Relaxed surfaces of SrRuO3 (Pnma)

Miller indices refer to the conventional cell with roughly a = 5.5 Å, b = 7.9 Å, c = 5.6 Å. A slab's termination, or an adsorbate's site, needn't be the most stable one. Unless it was free, the lattice is the bulk crystal's, which may come from another functional.

A (010) slab (12 O, 4 Ru and 4 Sr atoms, net moment 6.4 μB), relaxed in RPBE with the first 10 atoms held:
20
Lattice="5.6466 0 0 0 5.6564 0 0 0 21.6441" pbc="T T F"
O 0.042 0.34 9.946
O 2.865 2.488 9.946
Sr 5.491 2.851 9.946
Sr 2.668 5.633 9.946
O 1.228 4.058 11.698
O 4.052 4.427 11.698
Ru 0 0 11.945
Ru 2.823 2.828 11.945
O 1.595 1.229 12.193
O 4.418 1.599 12.193
O 1.343 1.408 7.701
O 4.167 1.42 7.701
Ru 5.545 0.068 8.025
Ru 2.721 2.761 8.025
O 1.331 4.213 8.184
O 4.154 4.271 8.184
Sr 0.163 2.887 13.738
Sr 2.987 5.597 13.738
O 2.791 3.052 13.94
O 5.615 5.433 13.94

A (010) slab (12 O, 4 Ru and 4 Sr atoms, net moment 6.4 μB), relaxed in RPBE with the first 10 atoms held:
20
Lattice="5.6466 0 0 0 5.6564 0 0 0 21.6441" pbc="T T F"
O 1.343 1.408 6.451
O 4.167 1.42 6.451
Ru 5.545 0.068 6.775
Ru 2.721 2.761 6.775
O 1.331 4.213 6.934
O 4.154 4.271 6.934
O 0.042 0.34 8.696
O 2.865 2.488 8.696
Sr 5.491 2.851 8.696
Sr 2.668 5.633 8.696
O 1.15 4.017 10.555
O 3.973 4.468 10.555
Ru 2.789 2.831 10.77
Ru 5.613 5.654 10.77
O 1.6 1.192 10.93
O 4.423 1.636 10.93
Sr 0.113 2.878 12.549
Sr 2.936 5.606 12.549
O 2.758 3.017 12.765
O 5.581 5.468 12.765

A (010) slab with H added as an adsorbate (1 H, 12 O, 4 Ru and 4 Sr atoms, net moment 3.8 μB), relaxed in RPBE with the first 10 atoms held:
21
Lattice="5.6466 0 0 0 5.6564 0 0 0 21.6441" pbc="T T F"
O 2.791 3.052 6.454
O 5.615 5.433 6.454
Sr 0.163 2.887 6.656
Sr 2.987 5.597 6.656
O 1.595 1.229 8.201
O 4.418 1.599 8.201
Ru 0 0 8.449
Ru 2.823 2.828 8.449
O 1.228 4.058 8.696
O 4.052 4.427 8.696
O 5.435 0.392 10.444
O 2.975 2.457 10.454
Sr 5.513 2.846 10.523
Sr 2.824 0.012 10.557
Ru 2.652 2.93 12.372
O 4.248 4.164 12.39
Ru 0.066 5.605 12.395
O 1.244 1.52 12.562
O 1.43 4.332 12.644
O 3.979 1.229 12.719
H 3.563 0.81 13.488

A (010) slab (12 O, 4 Ru and 4 Sr atoms, net moment 6.3 μB), relaxed in RPBE with the first 10 atoms held:
20
Lattice="5.6466 0 0 0 5.6564 0 0 0 21.6441" pbc="T T F"
O 2.791 3.052 6.454
O 5.615 5.433 6.454
Sr 0.163 2.887 6.656
Sr 2.987 5.597 6.656
O 1.595 1.229 8.201
O 4.418 1.599 8.201
Ru 0 0 8.449
Ru 2.823 2.828 8.449
O 1.228 4.058 8.696
O 4.052 4.427 8.696
O 0.049 0.41 10.454
O 2.865 2.416 10.453
Sr 5.543 2.892 10.606
Sr 2.718 5.592 10.604
O 1.349 4.222 12.256
O 4.172 4.263 12.253
Ru 5.579 0.083 12.392
Ru 2.754 2.746 12.392
O 1.364 1.412 12.727
O 4.188 1.419 12.726

A (010) slab with OH added as an adsorbate (1 H, 13 O, 4 Ru and 4 Sr atoms, net moment 7.2 μB), relaxed in RPBE with the first 10 atoms held:
22
Lattice="5.6466 0 0 0 5.6564 0 0 0 21.6441" pbc="T T F"
O 1.343 1.408 6.451
O 4.167 1.42 6.451
Ru 5.545 0.068 6.775
Ru 2.721 2.761 6.775
O 1.331 4.213 6.934
O 4.154 4.271 6.934
O 0.042 0.34 8.696
O 2.865 2.488 8.696
Sr 5.491 2.851 8.696
Sr 2.668 5.633 8.696
O 1.234 4.067 10.349
O 4.039 4.448 10.453
Ru 0.02 5.613 10.748
Ru 2.787 2.877 10.764
O 1.634 1.204 10.985
O 4.447 1.633 11
O 2.682 3.199 12.619
O 0.038 5.281 12.602
Sr 3.111 0.125 12.79
Sr 0.064 2.727 12.821
O 4.386 1.455 14.474
H 4.013 1.841 15.279

A (201) slab (60 O, 20 Ru and 20 Sr atoms, net moment 37.2 μB), relaxed in r2SCAN with the first 36 atoms held:
100
Lattice="7.8461 0 0 0 12.459 0 0 0 27.8242" pbc="T T F"
O 4.154 6.935 11.721
O 7.615 6.935 11.721
O 4.154 0.416 11.865
O 7.615 0.416 11.865
O 5.885 9.02 12.44
Sr 5.885 2.424 12.452
Ru 0 8.728 12.558
Ru 3.923 8.728 12.558
Sr 1.962 2.572 12.665
O 1.962 8.435 12.677
O 0.231 4.581 13.252
O 3.692 4.581 13.252
O 0.231 10.521 13.396
O 3.692 10.521 13.396
O 1.962 0.271 13.638
Sr 5.885 6.189 13.677
Ru 0 0 13.8
Ru 3.923 0 13.8
Sr 1.962 6.27 13.923
O 5.885 12.188 13.961
O 4.154 1.939 14.203
O 7.615 1.939 14.203
O 4.154 7.878 14.347
O 7.615 7.878 14.347
O 5.885 4.024 14.922
Sr 5.885 9.887 14.935
Ru 0 3.731 15.041
Ru 3.923 3.731 15.041
Sr 1.962 10.035 15.147
O 1.962 3.439 15.16
O 0.231 12.043 15.734
O 3.692 12.043 15.734
O 0.231 5.524 15.878
O 3.692 5.524 15.878
O 1.962 7.734 16.121
Sr 5.885 1.193 16.159
Sr 1.962 0.203 7.91
O 0.231 2.121 8.344
O 3.692 2.121 8.344
O 0.1 8.18 8.478
O 3.823 8.18 8.478
O 1.962 10.266 8.582
Sr 5.885 3.618 8.871
Ru 0.02 9.925 8.972
Ru 3.903 9.925 8.972
Sr 1.962 3.778 9.103
O 5.885 9.79 9.142
O 4.016 11.953 9.191
O 7.753 11.953 9.191
O 4.1 5.321 9.405
O 7.669 5.321 9.405
Sr 5.885 7.274 9.712
Ru 3.941 1.271 10.03
Ru 7.828 1.271 10.03
O 5.885 1.531 10.05
Sr 1.962 7.527 10.052
O 1.962 1.05 10.232
O 0.327 9.676 10.84
O 3.596 9.676 10.84
O 0.208 3.06 10.956
O 3.715 3.06 10.956
O 1.962 5.283 11.158
Sr 5.885 11.236 11.182
Ru 3.93 5.01 11.294
Ru 7.839 5.01 11.294
O 5.885 4.711 11.448
Sr 1.962 11.366 11.483
Ru 0.008 7.476 16.288
Ru 3.915 7.476 16.288
O 5.885 7.152 16.422
Sr 1.962 1.219 16.549
O 4.156 9.411 16.617
O 7.613 9.411 16.617
O 4.103 2.969 16.86
O 7.666 2.969 16.86
Sr 5.885 4.748 17.364
O 5.885 11.449 17.368
Sr 1.962 4.684 17.475
O 1.962 10.84 17.562
Ru 0.011 11.146 17.557
Ru 3.912 11.146 17.557
O 0.179 7.252 18.249
O 3.744 7.252 18.249
O 0.131 0.462 18.392
O 3.792 0.462 18.392
Sr 5.885 8.592 18.567
O 1.962 2.528 18.761
Ru -0.001 2.35 18.992
Ru 3.924 2.35 18.992
Sr 1.962 8.84 18.958
O 5.885 2.034 19.1
O 4.161 10.303 19.251
O 7.608 10.303 19.251
O 5.885 6.174 19.483
Ru 0.006 5.847 19.585
Ru 3.917 5.847 19.585
Sr 5.885 12.139 19.742
O 4.052 4.021 19.841
O 7.717 4.021 19.841
O 1.962 6.004 19.764

A (211) slab (60 O, 20 Ru and 20 Sr atoms, net moment 38 μB), relaxed in r2SCAN with the first 34 atoms held:
100
Lattice="9.6273 0 0 -3.1615 10.65 0 0 0 27.2138" pbc="T T F"
Sr 4.821 4.408 11.485
O -1.054 7.103 11.505
Ru 1.616 3.384 11.959
Ru 0.036 8.709 11.959
Sr 8.04 2.36 12.433
O 1.126 10.315 12.414
O 7.333 4.765 12.551
O 3.033 2.182 12.664
O 1.452 7.532 12.704
Sr 6.459 7.818 12.652
O 5.939 10.483 12.69
O 2.519 4.933 12.827
Ru 4.814 1.443 13.142
Ru 3.233 6.768 13.142
O 3.947 8.602 13.458
O 6.595 0.704 13.621
O 0.526 3.052 13.595
Sr 0.007 5.718 13.633
O 5.014 6.004 13.58
O -0.867 8.771 13.734
Sr 1.588 0.526 13.851
O 5.34 3.221 13.871
Ru 6.43 4.827 14.326
Ru 4.849 10.152 14.326
O 7.52 6.433 14.78
Sr 1.645 9.128 14.8
O 4.1 0.883 14.918
Sr 3.226 3.936 15.019
O 6.266 8.95 15.031
O 7.846 3.65 15.071
O 2.707 6.601 15.057
O 8.914 1.051 15.194
Ru 0 2.886 15.509
Ru -1.581 8.211 15.509
O 0.008 9.604 7.815
O 7.588 2.138 7.887
Sr 4.853 10.187 7.939
O 1.632 4.681 7.993
Sr 6.468 5.067 8.038
O 5.887 7.668 8.02
O 2.537 2.202 8.118
O 5.697 0.413 8.548
Ru 3.18 3.852 8.506
Ru 1.561 9.495 8.615
O 4.064 5.727 8.715
Sr 0.116 2.871 8.828
O 5.111 3.219 8.808
O 0.495 0.135 8.944
O -0.968 5.843 9.009
O 3.374 8.537 8.999
Sr -1.628 8.325 9.155
Ru 6.516 2.027 9.441
Ru 4.828 7.305 9.552
Sr 1.663 6.232 9.922
O 7.544 3.563 10.129
O 0.873 8.518 10.135
Sr 3.2 1.086 10.217
O 7.835 0.757 10.313
O 6.26 6.1 10.324
O 2.795 3.74 10.363
O 5.705 8.847 10.505
Ru -0.002 0.017 10.749
Ru -1.551 5.357 10.751
O 0.723 1.859 11.049
O 0.239 4.628 11.218
O 3.753 6.918 11.231
O -1.361 9.902 11.205
O 5.483 1.892 11.271
Sr 3.282 9.638 11.364
O 0.748 4.724 15.845
Sr 6.264 1.838 15.904
O 3.646 9.954 15.904
O 1.775 2.109 16
O 0.211 7.461 16.003
O 5.616 4.837 16.097
Sr 4.817 7.194 16.051
O -1.01 9.942 16.287
Ru 1.627 6.282 16.784
Ru 3.245 0.934 16.854
Sr -1.512 5.232 17.091
Sr 0.1 0.108 17.304
O 4.221 2.6 17.27
O 3.076 5.073 17.338
O -2.18 7.554 17.34
O -0.513 2.742 17.521
O 2.464 7.84 17.602
O 1.446 10.391 17.556
Ru 3.298 9.602 17.792
O 5.147 8.821 17.877
Ru 4.838 4.399 18.016
O 0.572 5.914 18.312
O 2.211 0.934 18.417
Sr 1.686 3.388 18.353
Sr -0.028 8.51 18.375
O 7.334 0.517 18.495
Ru 7.557 2.301 18.585
O 6.541 3.787 18.72
O 5.27 6.112 18.844
Ru 6.205 7.677 18.921
O -2.131 8.271 19.945

A (102) slab (60 O, 20 Ru and 20 Sr atoms, net moment 37.2 μB), relaxed in r2SCAN with the first 39 atoms held:
100
Lattice="7.8461 0 0 0 12.4119 0 0 0 28.1912" pbc="T T F"
O 1.962 8.519 11.749
O 4.154 6.745 11.884
O 7.615 6.745 11.884
O 0.231 0.828 12.03
O 3.692 0.828 12.03
O 1.962 5.072 12.433
Ru 0 4.952 12.724
Ru 3.923 4.952 12.724
Sr 5.885 11.035 12.684
Sr 1.962 11.281 12.765
O 5.885 4.832 13.016
O 4.154 9.076 13.419
O 7.615 9.076 13.419
O 0.231 3.159 13.564
O 3.692 3.159 13.564
O 5.885 1.385 13.7
Sr 5.885 7.322 13.896
Ru 0 1.222 13.97
Ru 3.923 1.222 13.97
Sr 1.962 7.534 14.045
O 1.962 1.06 14.24
O 4.154 11.697 14.376
O 7.615 11.697 14.376
O 0.231 5.781 14.521
O 3.692 5.781 14.521
O 1.962 10.025 14.924
Sr 5.885 3.576 15.175
Ru 0 9.904 15.216
Ru 3.923 9.904 15.216
Sr 1.962 3.821 15.257
O 5.885 9.784 15.508
O 4.154 1.616 15.911
O 7.615 1.616 15.911
O 0.231 8.111 16.056
O 3.692 8.111 16.056
O 5.885 6.337 16.192
Sr 5.885 12.275 16.387
Ru 0 6.174 16.462
Ru 3.923 6.174 16.462
Sr 5.885 1.03 8.011
O 4.135 11.565 8.484
O 7.634 11.565 8.484
O 0.013 5.546 8.624
O 3.91 5.546 8.624
O 5.885 3.599 8.677
Ru 3.94 3.809 9.127
Ru 7.829 3.809 9.127
Sr 5.885 9.957 9.139
Sr 1.962 10.11 9.124
O 1.962 3.748 9.308
O 4.1 1.774 9.423
O 7.669 1.774 9.423
O 0.157 8.327 9.573
O 3.766 8.327 9.573
O 1.962 0.039 10.029
Sr 5.885 6.348 9.995
Sr 1.962 6.391 10.019
Ru 0.04 12.406 10.192
Ru 3.883 12.406 10.192
O 5.885 12.287 10.471
O 4.21 4.015 11.008
O 7.559 4.015 11.008
O 0.195 10.603 11.109
O 3.728 10.603 11.109
O 5.885 8.809 11.242
Sr 5.885 2.294 11.432
Sr 1.962 2.548 11.497
Ru 0.016 8.66 11.463
Ru 3.907 8.66 11.463
Sr 1.962 0.066 16.569
O 1.962 6.014 16.677
O 4.122 4.241 16.804
O 7.647 4.241 16.804
O 0.182 10.66 17.025
O 3.741 10.66 17.025
O 1.962 2.548 17.442
Sr 5.885 8.75 17.645
Ru 3.958 2.487 17.735
Ru 7.811 2.487 17.735
Sr 1.962 8.976 17.657
O 5.885 2.434 17.929
O 4.083 6.401 18.43
O 7.686 6.401 18.43
O 0.195 0.697 18.478
O 3.728 0.697 18.478
O 5.885 11.219 18.805
Sr 1.962 5.036 18.898
Sr 5.885 4.733 18.975
Ru 3.946 11.241 19.15
Ru 7.823 11.241 19.15
O 0.222 3.316 19.441
O 3.701 3.316 19.441
O 1.962 11.38 19.366
O 1.962 7.5 19.708
Ru 3.948 7.766 19.809
Ru 7.821 7.766 19.809
Sr 1.962 1.487 19.953
O 5.885 7.519 19.994
O 3.943 9.596 20.057
O 7.826 9.596 20.057

A (131) slab (60 O, 20 Ru and 20 Sr atoms, net moment 40 μB), relaxed in r2SCAN with the first 41 atoms held:
100
Lattice="7.8649 0 0 3.8579 14.168 0 0 0 27.6155" pbc="T T F"
O 8.032 8.059 11.67
O 5.874 0.783 11.797
Ru 3.908 1.102 11.863
Ru 7.84 1.102 11.863
O 1.941 1.42 11.928
O 3.642 8.313 12.055
Sr 5.938 3.912 12.349
O 3.651 11.108 12.275
Sr 2.033 3.89 12.364
O 8.03 10.739 12.521
O 5.848 6.611 12.633
O 7.549 13.504 12.76
Ru 3.883 6.549 12.951
Ru 7.815 6.549 12.951
O 4.074 13.761 13.143
O 1.917 6.486 13.27
O 7.6 2.359 13.382
Sr 5.733 9.208 13.539
O 4.114 1.989 13.628
Sr 9.692 9.185 13.554
O 4.124 4.784 13.848
O 5.825 11.677 13.975
Ru 3.858 11.995 14.04
Ru 7.79 11.995 14.04
O 9.756 12.314 14.106
O 7.599 5.039 14.233
Sr 2.031 0.638 14.527
Sr 5.99 0.615 14.542
O 7.609 7.834 14.453
O 4.123 7.464 14.698
O 1.941 3.337 14.81
O 3.642 10.23 14.937
Ru 3.908 3.274 15.129
Ru 7.84 3.274 15.129
O 8.032 10.487 15.321
O 5.874 3.212 15.448
O 7.55 13.252 15.56
Sr 1.825 5.933 15.717
Sr 5.785 5.911 15.731
O 4.064 12.883 15.806
O 8.081 1.51 16.025
O 7.77 0.577 7.923
O 3.973 2.963 8.34
O 5.848 13.153 8.719
Ru 3.825 13.124 8.801
O 9.656 13.092 8.942
O 7.893 6.178 8.985
Ru 7.712 12.915 8.999
Sr 1.841 1.636 9.088
Sr 5.848 1.555 9.129
O 3.966 8.423 9.343
O 7.637 11.082 9.35
O 4.028 11.277 9.518
O 1.908 4.157 9.556
Ru 3.883 4.169 9.705
O 5.828 4.608 9.749
Ru 7.826 4.532 9.767
O 3.8 0.44 9.993
Sr 1.98 7.203 10.133
Sr 5.833 7.131 10.179
O 7.671 2.567 10.466
O 9.753 9.78 10.501
Ru 3.838 9.743 10.638
O 4.008 13.818 10.554
Ru 7.792 9.776 10.674
O 5.824 9.664 11.019
O 4.092 2.944 11.147
O 3.671 5.686 11.127
Sr 5.735 12.276 11.396
Sr 9.728 12.429 11.415
O 8.004 5.129 11.575
O 9.778 8.423 16.195
Ru 7.805 8.734 16.2
Ru 3.874 8.746 16.272
O 5.839 9.005 16.281
O 3.693 1.799 16.489
O 3.718 4.67 16.519
Sr 5.975 11.467 16.807
Sr 9.826 11.469 16.767
O 5.899 0.093 17.008
O 8.063 4.099 16.97
O 7.656 6.985 17.041
Ru 7.9 0.135 17.325
Ru 7.771 14.044 17.282
O 4.01 7.206 17.641
O 5.817 14.065 17.69
O 3.736 9.929 17.803
Sr 5.856 2.647 17.878
O 7.908 9.579 17.936
Sr 1.883 2.596 18
O 7.975 12.496 18.185
Ru 3.88 5.232 18.344
O 5.885 5.181 18.279
Ru 7.829 5.463 18.49
O 1.945 5.592 18.562
Sr 6.011 8.149 18.694
Sr 9.712 8.105 18.709
O 7.732 1.279 18.754
O 3.845 3.583 19.139
O 7.727 6.81 19.769

A (012) slab (48 O, 16 Ru and 16 Sr atoms, net moment 28 μB), relaxed in r2SCAN:
80
Lattice="5.5437 0 0 0 16.6543 0 0 0 26.7678" pbc="T T F"
O 0.135 15.31 7.32
O 4.434 6.241 7.843
Sr 0.018 8.459 8.371
Ru 0.072 14.709 8.872
O 4.365 2.427 9.048
Ru 3.048 6.31 9.018
O 1.342 10.443 8.953
O 4.161 10.339 9.094
O 2.524 4.518 9.265
Sr 2.786 12.484 9.313
O 5.281 12.833 9.271
Sr 0.072 4.544 9.353
O 1.314 7.013 9.926
O 1.659 14.632 9.978
Ru 2.869 2.669 10.065
Ru 0.002 11.054 10.142
O 4.019 7.473 10.167
O 4.429 15.265 10.289
O 2.55 0.787 10.407
Sr 5.423 0.889 10.761
Sr 2.686 9.358 10.936
O 1.128 3.026 11.141
O 0.163 9.4 11.177
O 1.5 11.798 11.315
Ru 2.752 15.664 11.292
Ru 0.013 7.421 11.451
O 4.215 11.702 11.57
O 3.806 3.233 11.683
O 5.418 5.44 11.685
Sr 2.826 5.545 12.12
Sr 0.045 13.797 12.086
O 2.864 13.976 12.374
O 1.203 16.212 12.408
Ru 5.501 3.712 12.622
O 1.537 7.537 12.708
O 3.959 16.448 12.715
Ru 2.737 12.083 12.827
O 4.265 7.735 12.976
Sr 2.584 1.795 13.285
O 2.746 10.126 13.323
O 5.518 1.898 13.445
Sr 5.356 10.228 13.482
O 1.493 4.289 13.792
Ru 5.509 16.595 13.941
O 4.309 4.487 14.06
Ru 2.729 8.311 14.146
O 1.187 12.23 14.053
O 3.974 12.466 14.36
O 0.092 14.702 14.394
Sr 0.054 6.479 14.648
Sr 2.817 14.881 14.682
O 2.647 6.583 15.083
O 1.034 8.791 15.085
O 1.443 0.322 15.197
Ru 2.785 4.603 15.317
O 4.272 0.226 15.453
Ru 5.524 13.014 15.476
O 2.935 2.623 15.59
O 3.9 8.998 15.626
Sr 5.458 2.665 15.831
Sr 2.651 11.134 16.007
O 5.322 11.236 16.36
O 1.657 13.413 16.479
Ru 2.774 0.97 16.625
O 1.247 4.551 16.6
Ru 0.097 9.355 16.703
O 4.086 5.011 16.842
O 4.431 14.046 16.79
Sr 2.844 7.48 17.415
O 5.296 7.505 17.503
O 2.51 15.845 17.497
Sr 0.014 16.193 17.455
O 1.39 1.685 17.674
Ru 0.276 5.714 17.749
O 1.593 9.597 17.719
O 4.114 1.581 17.814
Ru 2.844 13.969 17.896
Sr 2.79 3.564 18.396
O 1.662 5.783 18.925
O 2.907 13.368 19.448

A (112) slab (60 O, 20 Ru and 20 Sr atoms, net moment 36 μB), relaxed in r2SCAN with the first 33 atoms held:
100
Lattice="9.607 0 0 3.2089 10.6358 0 0 0 27.0363" pbc="T T F"
O 4.104 9.082 11.578
Ru 3.204 1.927 11.895
Ru 4.808 7.245 11.895
O 5.513 5.409 12.212
Sr 11.288 8.11 12.45
O 8.902 0.543 12.49
O 3.722 0.146 12.626
Sr 9.536 2.97 12.559
O 10.694 5.466 12.627
O 6.424 8.027 12.746
O 4.792 2.743 12.767
Ru 6.408 3.855 13.082
Ru 8.012 9.173 13.082
O 8.024 4.967 13.398
O 9.601 10.318 13.418
O 2.122 2.243 13.538
O 9.094 7.563 13.539
Sr 3.28 4.739 13.605
O 3.913 7.167 13.674
Sr 4.737 10.235 13.715
O 7.303 2.301 13.953
Ru 8.007 0.464 14.27
Ru 9.612 5.782 14.27
O 11.921 9.264 14.587
Sr 4.88 1.329 14.825
O 5.703 4.398 14.865
Sr 6.337 6.825 14.934
O 10.13 4.001 15.001
O 7.495 9.321 15.002
O 9.623 1.246 15.121
O 11.2 6.597 15.141
Ru 1.604 2.392 15.457
Ru 3.209 7.709 15.457
O 5.121 7.047 7.322
Sr 8.065 0.397 7.889
O 9.127 3.34 7.853
O 10.739 8.429 7.926
O 3.977 3.124 8.024
Sr 9.656 5.844 7.959
O 3.234 0.583 8.072
Ru 6.568 6.803 8.239
Ru 4.738 1.532 8.475
O 8.121 7.819 8.465
O 6.571 2.452 8.58
O 9.114 10.492 8.816
Sr 1.686 2.537 8.864
O 2.185 5.223 8.878
Sr 3.252 7.708 8.915
O 3.825 10.142 8.951
O 7.283 5.193 9.094
Ru 8.069 3.366 9.416
Ru 9.637 8.728 9.451
O 8.725 1.565 9.907
Sr 4.897 4.36 9.992
O 5.672 7.285 10.098
Sr 6.329 9.753 10.066
O 10.119 6.92 10.242
O 4.419 1.636 10.339
O 9.612 4.243 10.377
O 11.179 9.544 10.423
Ru 1.613 5.313 10.686
Ru 3.243 10.621 10.689
O 1.65 1.106 10.966
O 2.715 3.705 11.126
O 3.188 6.479 11.059
O 8.507 8.989 11.14
O 7.1 3.379 11.25
Sr 6.547 0.904 11.269
Sr 7.926 6.352 11.343
O 3.231 3.507 15.786
O 4.834 8.854 15.767
O 8.504 6.139 15.896
Sr 9.621 8.579 15.926
O 7.048 0.335 15.976
O 2.681 0.777 15.968
Sr 7.829 3.531 15.962
O 4.093 6.148 16.351
Ru 4.845 4.265 16.746
Ru 6.416 9.607 16.749
O 5.554 2.443 16.994
Sr 1.832 5.167 17.235
Sr 3.279 10.618 17.207
O 6.82 7.809 17.318
O 2.618 8.309 17.271
O 1.157 2.54 17.471
O 6.412 5.108 17.536
O 7.984 10.436 17.538
Ru 6.508 0.779 17.795
Ru 8.024 6.276 17.813
Sr 3.365 1.765 18.237
O 3.881 4.231 18.336
O 5.356 9.942 18.289
Sr 4.717 7.193 18.434
O 8.075 1.658 18.47
Ru 9.225 3.036 18.513
O 9.138 4.833 18.503
O 10.513 9.857 18.623
O 9.247 7.39 18.692
Ru 10.918 8.057 18.744
O 2.419 6.748 19.306

A (031) slab (60 O, 20 Ru and 20 Sr atoms, net moment 36 μB), relaxed in r2SCAN:
100
Lattice="5.5437 0 0 0 18.4844 0 0 0 27.2403" pbc="T T F"
O 1.021 0.2 8.18
Ru 2.691 18.09 8.25
O 4.225 0.465 8.383
O 2.769 5.271 8.44
Sr 2.687 14.191 8.363
O 5.541 14.554 8.385
Sr 0.128 4.993 8.462
O 1.548 9.544 8.472
O 4.143 9.665 8.511
Ru 0.025 1.659 9.019
Ru 2.788 10.766 8.951
O 1.334 12.265 9.148
O 1.585 2.886 9.197
O 2.794 16.453 9.224
Sr 2.894 7.572 9.346
O 4.022 12.41 9.306
O 5.505 7.202 9.391
O 4.382 3.228 9.502
Sr 5.469 16.691 9.553
Ru 0.004 13.433 9.917
Ru 2.777 4.197 10
Sr 0.091 10.029 10.422
O 1.497 14.546 10.736
O 1.172 5.184 10.758
O 2.714 10.448 10.811
Sr 2.727 0.988 10.925
O 0.082 1.225 10.931
O 3.957 5.544 10.94
O 4.286 14.722 10.864
Ru 5.528 6.731 11.203
Ru 2.786 15.997 11.23
O 1.574 7.892 11.491
O 1.292 17.284 11.53
O 0.01 12.303 11.626
O 4.079 17.471 11.602
O 4.337 8.244 11.664
O 2.755 3.209 11.83
Sr 2.875 12.683 11.802
Sr 5.379 3.467 11.963
Ru 2.761 9.206 12.386
Ru 0.017 0.009 12.467
Sr 2.613 5.854 13.013
Sr 0.121 15.095 12.955
O 1.196 10.223 13.086
O 0.02 6.159 13.176
O 3.969 10.564 13.208
O 2.746 15.436 13.159
O 1.548 1.038 13.275
O 4.267 1.306 13.33
Ru 5.527 11.714 13.501
Ru 2.756 2.579 13.739
O 1.495 12.988 13.91
O 1.197 3.729 14.033
O 4.32 13.255 13.965
O 2.791 8.135 14.064
O 5.518 17.341 14.081
O 3.968 4.071 14.154
Sr 5.385 8.439 14.227
Sr 2.893 17.683 14.285
Ru 2.789 14.285 14.773
Ru 5.533 5.088 14.854
Sr 2.607 10.827 15.277
Sr 0.103 1.611 15.438
O 5.526 11.084 15.411
O 2.782 1.991 15.614
O 1.565 6.05 15.577
O 1.307 15.307 15.639
O 4.346 6.402 15.75
O 4.064 15.494 15.71
Ru 2.756 7.562 16.037
Ru 0.015 16.781 16.011
O 1.185 8.749 16.3
O 2.854 13.068 16.309
Sr 5.499 13.305 16.315
O 5.486 3.846 16.429
O 1.514 18.056 16.377
O 3.943 9.11 16.483
O 4.269 18.232 16.504
Sr 2.863 4.265 16.818
Ru 0.005 10.096 17.241
Ru 2.776 0.861 17.323
O 1.61 11.066 17.739
Sr 2.697 16.087 17.687
O 2.734 7.092 17.849
O 1.25 1.883 17.934
Sr 0.122 6.722 17.894
O 4.357 11.407 18.043
O 0.022 16.325 18.016
O 4.106 2.028 18.093
Ru 2.797 12.634 18.221
Ru 0.016 3.527 18.289
O 1.371 4.629 18.729
O 4.32 4.749 18.768
O 5.541 9.022 18.8
Sr 2.9 9.3 18.778
Sr 5.459 0.102 18.878
O 1.453 13.829 18.857
O 2.769 18.224 18.855
Ru 5.463 14.688 18.991
O 3.793 14.093 19.06
